Relaxed structures: amorphous B61Y39 oxide

A learned potential made each cell by melting and quenching, and DFT then relaxed it at 0 K.

A cell of the glass, with its volume free (B24O60Y16), relaxed in r2SCAN+rVV10:
100
Lattice="10.4942 0 0 0 10.4942 0 0 0 10.4942" pbc="T T T"
Y 8.484 1.866 0.011
B 9.761 4.677 0.007
O 3.846 0.411 0.546
Y 2.132 5.276 0.495
O 10.218 0.259 0.934
Y 1.735 9.124 1.032
O 0.016 4.321 1.117
Y 4.884 2.31 1.159
O 5.855 4.408 1.168
O 2.894 7.134 1.346
O 3.092 3.589 1.575
O 7.227 6.252 1.706
O 9.156 2.643 2.125
B 6.51 5.133 2.128
B 9.769 3.862 2.232
B 3.739 7.572 2.325
O 6.254 10.162 2.299
O 0.225 7.927 2.633
O 3.465 8.906 2.683
B 2.856 4.214 2.809
O 1.861 5.135 2.818
O 4.812 6.931 2.806
Y 6.858 8.118 2.921
O 1.674 10.341 2.925
Y 10.179 0.89 3.129
O 8.939 9.547 3.094
B 6.052 0.487 3.33
O 5.378 1.685 3.285
O 9.637 4.678 3.285
B 9.58 8.365 3.277
O 6.526 4.739 3.448
B 2.85 9.912 3.45
O 3.678 4.017 3.883
O 1.263 2.175 4.079
Y 0.536 6.308 4.151
O 8.932 7.489 4.173
O 8.358 1.596 4.531
O 3.486 10.384 4.547
O 6.539 0.055 4.641
Y 8.118 3.858 4.687
Y 4.915 5.736 4.765
O 2.798 6.897 4.854
Y 3.831 2.141 4.978
O 6.079 7.841 4.99
B 7.758 0.541 5.129
B 1.051 2.706 5.286
O 10.307 3.308 5.59
O 0.976 8.083 5.836
O 7.003 5.533 5.858
B 2.239 7.591 5.862
O 9.763 5.532 5.983
Y 4.782 9.239 6.03
O 2.047 2.73 6.223
O 8.297 10.409 6.235
Y 7.958 7.584 6.328
O 4.934 3.659 6.371
B 10.236 4.388 6.494
O 4.95 0.874 6.711
O 7.772 3.68 7.049
B 7.488 5.022 7.068
O 4.229 5.798 7.054
O 3.028 7.852 7.062
O 10.4 0.541 7.304
B 9.028 0.578 7.317
O 2.815 0.052 7.373
B 4.826 4.58 7.401
O 1.858 5.875 7.505
B 3.865 0.889 7.621
O 6.302 8.747 7.596
O 0.278 4.12 7.733
B 3.152 6.492 7.764
Y 1.041 9.149 7.873
O 7.74 5.983 8.007
O 9.25 8.548 8.046
Y 6.192 2.297 8.06
B 1.451 4.756 8.145
O 8.262 1.182 8.268
Y 1.574 2.004 8.28
O 3.834 1.885 8.533
O 5.44 4.39 8.594
B 6.375 9.324 8.826
O 2.14 4.093 9.103
O 3.348 6.614 9.193
B 8.576 8.467 9.219
O 5.394 10.194 9.29
O 7.517 9.245 9.604
O 1.362 0.076 9.717
B 4.169 7.596 9.762
O 0.773 7.909 9.834
O 0.131 2.069 9.947
O 10.485 5.716 9.878
B 10.228 7.068 9.934
O 3.55 8.857 9.927
Y 6.77 5.666 10.008
O 5.438 7.407 10.072
O 8.925 7.476 10.141
B 4.302 10.045 10.14
O 6.442 2.152 10.201
O 8.588 4.166 10.185
B 0.424 0.812 10.388

A cell of the glass, with its volume free (B25O60Y15), relaxed in r2SCAN+rVV10:
100
Lattice="10.6402 0 0 0 10.6402 0 0 0 10.6402" pbc="T T T"
O 5.756 2.776 0.029
O 6.828 4.972 0.096
O 2.862 10.028 0.076
O 1.981 4.272 0.405
B 1.843 9.251 0.458
B 6.198 3.883 0.662
Y 4.14 1.194 0.863
B 3.08 4.587 1.13
B 9.651 4.177 1.206
O 3.751 5.742 1.261
O 6.345 8.099 1.294
Y 8.401 0.869 1.649
O 8.817 3.211 1.7
O 3.609 3.425 1.833
O 1.355 9.221 1.753
O 5.966 0.482 1.949
O 9.952 5.288 1.99
O 5.995 4.003 2.054
O 2.651 0.587 2.404
B 6.897 8.724 2.387
O 8.19 9.229 2.424
B 4.752 3.523 2.736
B 1.94 10.121 2.683
O 10.244 0.542 2.839
Y 5.04 6.577 2.756
B 6.059 1.397 2.945
O 4.881 2.126 3.245
B 10.528 5.249 3.23
O 0.987 6.104 3.404
O 7.266 1.751 3.453
O 7.149 6.122 3.52
O 6.022 8.635 3.493
Y 10.21 8.797 3.576
Y 7.856 3.943 3.709
O 4.686 4.474 3.844
O 3.112 6.902 4.048
O 1.714 9.753 3.975
B 10.253 0.709 4.181
O 10.053 4.422 4.202
O 9.291 6.962 4.216
B 7.921 6.909 4.321
B 2.019 6.138 4.35
Y 2.842 1.442 4.509
O 0.473 1.585 4.846
O 9.537 10.442 4.942
B 6.245 8.614 4.963
B 4.245 4.22 5.167
O 4.252 10.598 5.208
O 7.424 7.787 5.278
O 3.339 3.263 5.428
Y 3.054 8.678 5.464
O 6.529 9.968 5.483
O 1.816 5.535 5.573
O 5.14 7.981 5.613
B 5.46 0.165 5.805
O 7.941 2.852 5.831
O 7.901 5.188 5.868
O 0.861 7.976 5.893
Y 10.229 5.848 5.996
B 0.643 1.177 6.231
O 4.74 5.004 6.153
B 8.376 3.994 6.422
O 1.88 0.673 6.478
Y 8.118 0.705 6.497
O 5.792 1.174 6.648
Y 6.233 6.427 6.907
O 10.293 1.349 7.112
O 9.449 4.148 7.249
B 0.461 8.035 7.225
O 9.567 7.56 7.337
Y 2.829 5.226 7.549
O 3.206 8.991 7.645
B 9.393 8.869 7.752
O 0.08 9.362 7.778
O 8.281 9.529 8.044
O 4.203 6.862 8.053
O 1.187 7.176 8.169
B 4.228 8.235 8.207
Y 5.724 2.508 8.398
O 6.482 4.556 8.377
O 7.931 1.746 8.544
O 3.629 3.431 8.462
Y 1.956 10.451 8.611
Y 10.296 2.834 8.816
O 1.103 4.574 8.797
O 5.262 8.866 8.794
B 3.029 2.309 8.923
O 1.716 1.968 9.065
O 7.215 6.653 9.058
O 3.93 1.27 9.24
B 6.865 5.376 9.402
B 8.289 0.982 9.642
B 1.058 7.311 9.558
Y 6.981 8.679 9.894
O 1.153 8.631 10.055
O 9.512 1.183 10.241
B 0.975 4.893 10.196
O 7.397 0.188 10.326
O 0.908 6.333 10.433
O 10.248 4.185 10.61

A cell of the glass, with its volume free (B24O60Y16), relaxed in r2SCAN+rVV10:
100
Lattice="10.6607 0 0 0 10.6607 0 0 0 10.6607" pbc="T T T"
B 0.602 4.941 0
O 0.836 3.657 0.427
O 1.415 5.981 0.383
O 3.946 0.638 0.479
B 2.789 5.776 0.535
Y 4.439 8.834 0.531
Y 9.543 10.378 0.632
O 8.373 1.703 0.877
Y 5.424 5.104 0.863
B 1.879 9.516 1.172
B 7.724 2.856 1.287
O 8.772 3.901 1.315
O 5.607 7.164 1.277
O 6.468 3.229 1.45
O 3.274 4.973 1.532
O 0.889 10.389 1.472
B 3.67 1.17 1.69
O 2.64 1.993 2.033
Y 7.366 8.038 2.072
O 2.809 9.187 2.089
O 5.819 9.708 2.082
B 9.017 4.954 2.162
O 9.295 9.059 2.447
Y 1.551 3.81 2.515
O 10.228 5.272 2.588
O 7.836 5.665 2.625
O 4.241 0.689 2.892
B 5.27 10.447 3.083
O 0.391 2.097 3.498
B 10.124 9.003 3.541
Y 1.852 0.337 3.567
B 7.308 5.556 3.925
O 0.225 7.959 3.899
O 5.95 5.467 3.961
O 10.271 10.174 4.345
O 1.717 5.06 4.379
O 5.71 10.345 4.363
O 7.936 0.205 4.505
B 10.256 2.446 4.526
O 7.269 8.508 4.453
B 7.001 9.868 4.489
O 9.901 3.729 4.786
Y 10.433 6.056 4.762
O 3.966 4.681 4.905
O 8.101 5.673 5.018
B 9.201 0.181 5.109
B 5.181 5.294 5.132
B 2.774 5.348 5.169
O 2.924 9.878 5.228
O 9.704 1.528 5.479
O 6.453 3.161 5.528
O 1.94 1.296 5.748
B 2.696 0.228 6.148
B 5.652 2.374 6.124
O 2.697 6.263 6.187
O 5.516 5.841 6.32
Y 8.487 3.706 6.419
O 9.49 7.732 6.435
Y 7.185 7.401 6.454
O 8.988 10.117 6.488
B 9.89 9.037 6.575
O 4.849 1.715 6.828
Y 2.412 8.358 6.763
O 0.471 9.395 6.947
O 10.56 5.351 6.958
O 6.106 9.279 7.056
Y 0.443 0.951 7.5
O 2.824 10.558 7.503
O 7.707 1.966 7.621
B 0.45 4.294 7.592
O 10.345 3.151 7.76
O 7.912 5.533 7.832
O 4.318 7.907 7.871
B 5.158 8.978 8.002
O 1.766 4.346 8.072
Y 3.951 5.705 8.164
Y 7.475 10.49 8.457
Y 9.848 6.877 8.65
O 7.961 8.213 8.585
B 7.075 2.424 8.741
B 2.427 3.267 8.708
O 1.461 7.564 8.674
B 7.129 4.967 8.792
O 1.88 2.042 8.871
Y 4.066 1.168 8.997
O 3.73 3.527 9.013
O 7.586 3.667 9.242
O 5.167 9.74 9.157
O 9.664 0.735 9.267
O 5.948 5.393 9.257
O 6.238 1.62 9.385
B 1.143 8.39 9.726
O 10.228 5.091 9.795
Y 9.708 2.867 10.033
B 7.896 8.119 9.981
O 10.495 8.645 9.999
O 3.656 6.33 10.304
O 2.136 8.992 10.519
O 8.201 7.002 10.645
O 7.652 9.332 10.634

A cell of the glass, with its volume free (B25O60Y15), relaxed in r2SCAN+rVV10:
100
Lattice="10.428 0 0 0 10.428 0 0 0 10.428" pbc="T T T"
O 2.375 1.579 0.069
B 7.322 6.637 0.244
O 7.3 7.943 0.5
O 4.126 4.183 0.61
Y 2.815 9.901 0.624
O 0.094 2.16 0.705
O 6.645 2.806 0.782
B 8.819 4.618 0.755
O 8.181 5.813 1.057
O 0.926 6.797 1.058
O 7.466 0.639 1.326
Y 8.877 9.322 1.372
O 1.486 4.051 1.524
B 6.684 1.751 1.641
O 0.862 9.612 1.633
B 0.219 3.218 1.716
O 4.661 8.412 1.735
O 9.491 4.031 1.804
O 3.323 6.514 2.019
B 4.689 7.094 1.984
O 5.676 6.23 2.244
B 0.496 7.065 2.338
O 3.517 0.349 2.508
Y 5.112 3.956 2.533
O 5.861 1.745 2.738
O 9.715 7.495 2.653
B 1.858 3.658 2.83
Y 5.663 9.983 2.902
B 0.599 10.128 2.862
O 0.782 2.777 3.097
O 9.849 0.189 3.247
Y 7.812 6.395 3.246
B 2.759 6.721 3.249
O 7.508 8.709 3.183
O 1.393 6.843 3.418
O 7.127 4.262 3.472
O 2.877 4.005 3.613
B 2.894 0.4 3.693
O 1.631 10.166 3.862
O 3.551 6.884 4.354
B 7.736 9.005 4.527
O 4.195 9.187 4.553
O 3.165 1.24 4.745
B 6.635 4.134 4.738
O 9.45 5.383 4.698
O 5.309 3.912 4.924
Y 0.767 1.508 4.982
O 6.538 6.576 4.99
B 4.163 7.932 5.009
O 6.765 9.814 5.102
B 8.942 4.284 5.275
O 8.788 8.531 5.261
O 9.669 3.152 5.594
Y 0.12 7.047 5.73
O 7.609 4.178 5.758
B 5.765 6.51 6.043
Y 3.446 4.041 6.103
Y 4.595 0.25 6.245
O 4.782 7.593 6.218
O 9.608 0.965 6.419
O 2.017 5.809 6.498
O 6.615 1.406 6.663
B 9.282 2.27 6.674
O 1.697 2.732 6.681
O 5.699 5.633 7.095
Y 7.925 10.024 7.069
O 1.836 8.005 7.173
O 4.547 2.342 7.266
O 9.099 6.281 7.274
O 2.791 10.175 7.333
B 5.937 2.25 7.448
B 2.395 6.723 7.457
B 8.703 7.517 7.672
O 9.696 8.541 7.721
O 8.784 2.754 7.794
O 7.429 7.919 7.803
B 1.946 9.282 7.837
B 1.706 2.922 8.034
Y 7.627 4.739 8.074
O 5.688 9.849 8.192
O 3.268 6.498 8.484
O 6.397 2.88 8.586
O 2.675 3.736 8.595
Y 5.368 7.437 8.551
O 0.789 2.323 8.893
O 1.12 9.534 8.936
B 10.098 9.187 9.031
O 0.645 6.162 9.284
B 4.905 9.935 9.325
O 9.176 10.275 9.365
O 4.039 8.868 9.542
Y 4.414 2.602 9.709
O 6.629 6.001 9.674
Y 8.434 1.967 9.893
O 8.798 4.141 9.932
O 9.953 8.157 10.107
O 4.867 0.511 10.239
B 1.14 1.997 10.187
B 0.294 7.026 10.208
Y 2.476 5.36 10.31

A cell of the glass, with its volume free (B24O60Y16), relaxed in r2SCAN+rVV10:
100
Lattice="10.5978 0 0 0 10.5978 0 0 0 10.5978" pbc="T T T"
O 0.5 4.854 0.23
B 1.123 8.335 0.156
O 9.768 2.909 0.278
Y 3.745 7.491 0.263
O 2.333 2.664 0.428
B 6.367 5.633 0.383
O 7.7 5.983 0.509
B 9.593 9.456 0.452
O 2.783 5.39 0.702
B 10.563 3.721 1.029
O 5.853 4.624 1.212
O 1.614 7.658 1.23
O 7.143 2.689 1.411
O 8.688 9.306 1.483
O 3.778 9.45 1.494
Y 8.61 1.102 1.6
O 4.37 2.338 1.719
B 3.043 2.56 1.657
O 5.609 8.003 1.758
B 5.065 9.247 1.825
B 6.529 3.686 2.038
O 0.156 3.86 2.346
Y 7.782 7.421 2.444
O 5.721 10.362 2.416
Y 1.297 5.897 2.466
O 9.762 6.505 2.726
O 2.335 2.34 2.788
Y 3.441 0.395 3.106
O 10.279 1.194 3.08
O 1.43 10.144 3.261
O 6.459 3.764 3.405
O 3.458 6.291 3.36
B 6.717 10.134 3.371
B 0.224 0.073 3.645
O 7.701 0.398 3.614
O 6.35 6.096 3.782
B 5.847 4.878 3.928
B 9.955 7.075 3.973
B 3.385 5.163 4.12
O 6.688 8.936 4.05
Y 0.795 2.802 4.268
O 2.166 4.632 4.403
O 0.654 6.963 4.473
Y 4.856 7.664 4.483
O 8.91 7.727 4.53
O 4.597 4.566 4.599
O 3.726 9.452 4.561
O 10.324 10.136 4.812
Y 1.638 8.926 5.246
O 2.701 1.686 5.389
Y 8.351 9.684 5.505
O 10.329 4.245 5.742
O 8.647 2.606 5.993
O 6.855 1.1 6.109
O 2.919 7.205 6.129
B 1.795 1.076 6.307
B 7.369 2.356 6.323
Y 4.293 2.879 6.404
O 0.633 1.729 6.526
Y 1.139 5.798 6.489
O 5.201 6.889 6.532
B 9.595 3.476 6.583
O 2.089 10.433 6.821
B 5.945 0.243 6.861
O 6.54 3.366 6.851
O 0.343 7.989 6.908
O 6.348 9.554 6.925
O 2.891 4.438 6.979
B 3.953 7.212 7.036
O 4.841 0.844 7.362
B 9.944 7.452 7.615
O 8.66 8.095 7.68
O 8.975 10.457 7.769
O 7.315 5.456 7.931
O 9.679 3.452 7.952
B 6.954 4.168 8.015
O 10.106 6.214 8.155
B 3.096 4.245 8.328
O 3.893 7.657 8.328
B 8.485 9.352 8.331
Y 6.297 7.475 8.357
Y 3.344 10.058 8.615
Y 10.267 1.419 8.738
O 4.154 3.473 8.679
O 1.767 1.333 9.101
O 2.082 4.808 9.08
O 7.124 3.497 9.179
O 7.641 9.167 9.403
Y 9.019 4.882 9.558
O 5.361 9.276 9.701
O 2.041 8.82 9.871
B 6.528 9.969 9.873
O 3.821 1.022 10.096
B 2.636 1.692 10.07
O 5.532 6.264 10.116
O 6.781 0.59 10.353
Y 5.518 2.416 10.376
B 1.877 4.942 10.433
O 9.807 0.129 10.556
O 10.336 8.397 10.551

A cell of the glass, with its volume free (B24O60Y16), relaxed in r2SCAN+rVV10:
100
Lattice="10.6764 0 0 0 10.6764 0 0 0 10.6764" pbc="T T T"
O 4.902 2.639 0.209
O 5.818 7.86 0.211
Y 9.87 2.857 0.252
B 6.883 7.048 0.275
B 0.707 9.687 0.284
O 3.411 6.601 0.445
O 8.808 4.662 0.661
Y 4.5 4.729 1.01
O 6.721 5.816 0.969
O 9.823 7.541 1.191
B 5.109 1.943 1.376
B 7.86 5.05 1.509
B 2.892 7.395 1.454
O 1.133 10.185 1.451
Y 5.361 9.556 1.626
O 4.344 0.88 1.751
O 8.563 2.073 1.904
O 3.418 8.591 1.868
Y 2.136 1.534 2.015
B 7.325 1.542 2.027
O 3.067 3.563 2.045
O 7.134 0.192 2.092
O 6.218 2.398 2.082
O 0.334 2.903 2.146
O 1.739 7 2.095
B 9.129 8.102 2.255
Y 1.396 4.867 2.43
O 7.765 8.041 2.37
O 7.805 4.888 2.854
O 4.619 5.754 2.982
O 9.861 8.776 3.173
Y 1.417 8.881 3.261
Y 9.348 3.209 3.709
Y 6.583 6.64 3.719
O 5.666 9.123 3.786
O 1.6 0.373 3.945
O 10.501 5.158 3.953
Y 8.062 9.952 3.982
B 3.969 5.617 4.197
O 2.658 5.332 4.396
O 8.336 1.505 4.731
O 0.584 2.301 4.947
B 0.997 1.008 4.965
B 5.441 9.823 4.974
O 2.447 8.301 5.136
O 7.571 8.069 5.224
B 10.476 5.258 5.308
O 4.758 5.917 5.316
O 4.164 9.97 5.481
O 7.602 5.785 5.552
O 6.508 10.374 5.617
O 9.54 9.77 5.704
B 7.669 1.862 5.894
O 6.771 2.851 5.937
B 3.39 8.923 5.925
O 9.844 4.247 6.044
B 7.956 7.026 6.015
O 0.327 6.275 6.061
O 0.772 0.386 6.248
Y 2.501 6.442 6.47
B 10.401 10.231 6.606
Y 6.062 4.661 6.71
O 8.182 1.285 7.108
Y 0.241 2.611 7.147
O 3.579 8.357 7.149
O 8.508 7.304 7.228
Y 7.851 9.466 7.234
O 4.512 3.496 7.888
Y 9.808 5.684 7.952
O 10.149 9.937 7.956
O 2.135 1.716 8.13
O 1.287 4.46 8.083
O 4.294 5.829 8.162
O 7.572 4.853 8.317
O 6.052 8.856 8.388
O 6.2 0.603 8.469
B 7.588 1.262 8.491
B 3.956 4.556 8.52
O 1.76 7.094 8.595
O 9.466 3.557 8.702
B 8.081 3.659 8.692
B 5.667 10.042 8.88
Y 4.141 1.675 9.128
O 7.35 2.562 9.064
B 9.855 0.038 9.2
O 8.441 0.354 9.237
O 0.054 1.32 9.174
B 1.473 1.399 9.275
Y 4.011 7.883 9.269
B 1.697 4.415 9.418
B 0.971 7.705 9.469
O 3.115 4.306 9.619
O 10.31 7.247 9.596
O 4.578 10.135 9.74
O 1.482 8.732 10.243
O 8.057 7.296 10.253
O 2.142 1.38 10.439
O 10.183 10.039 10.408
O 0.901 4.37 10.495
B 9.359 7.371 10.614
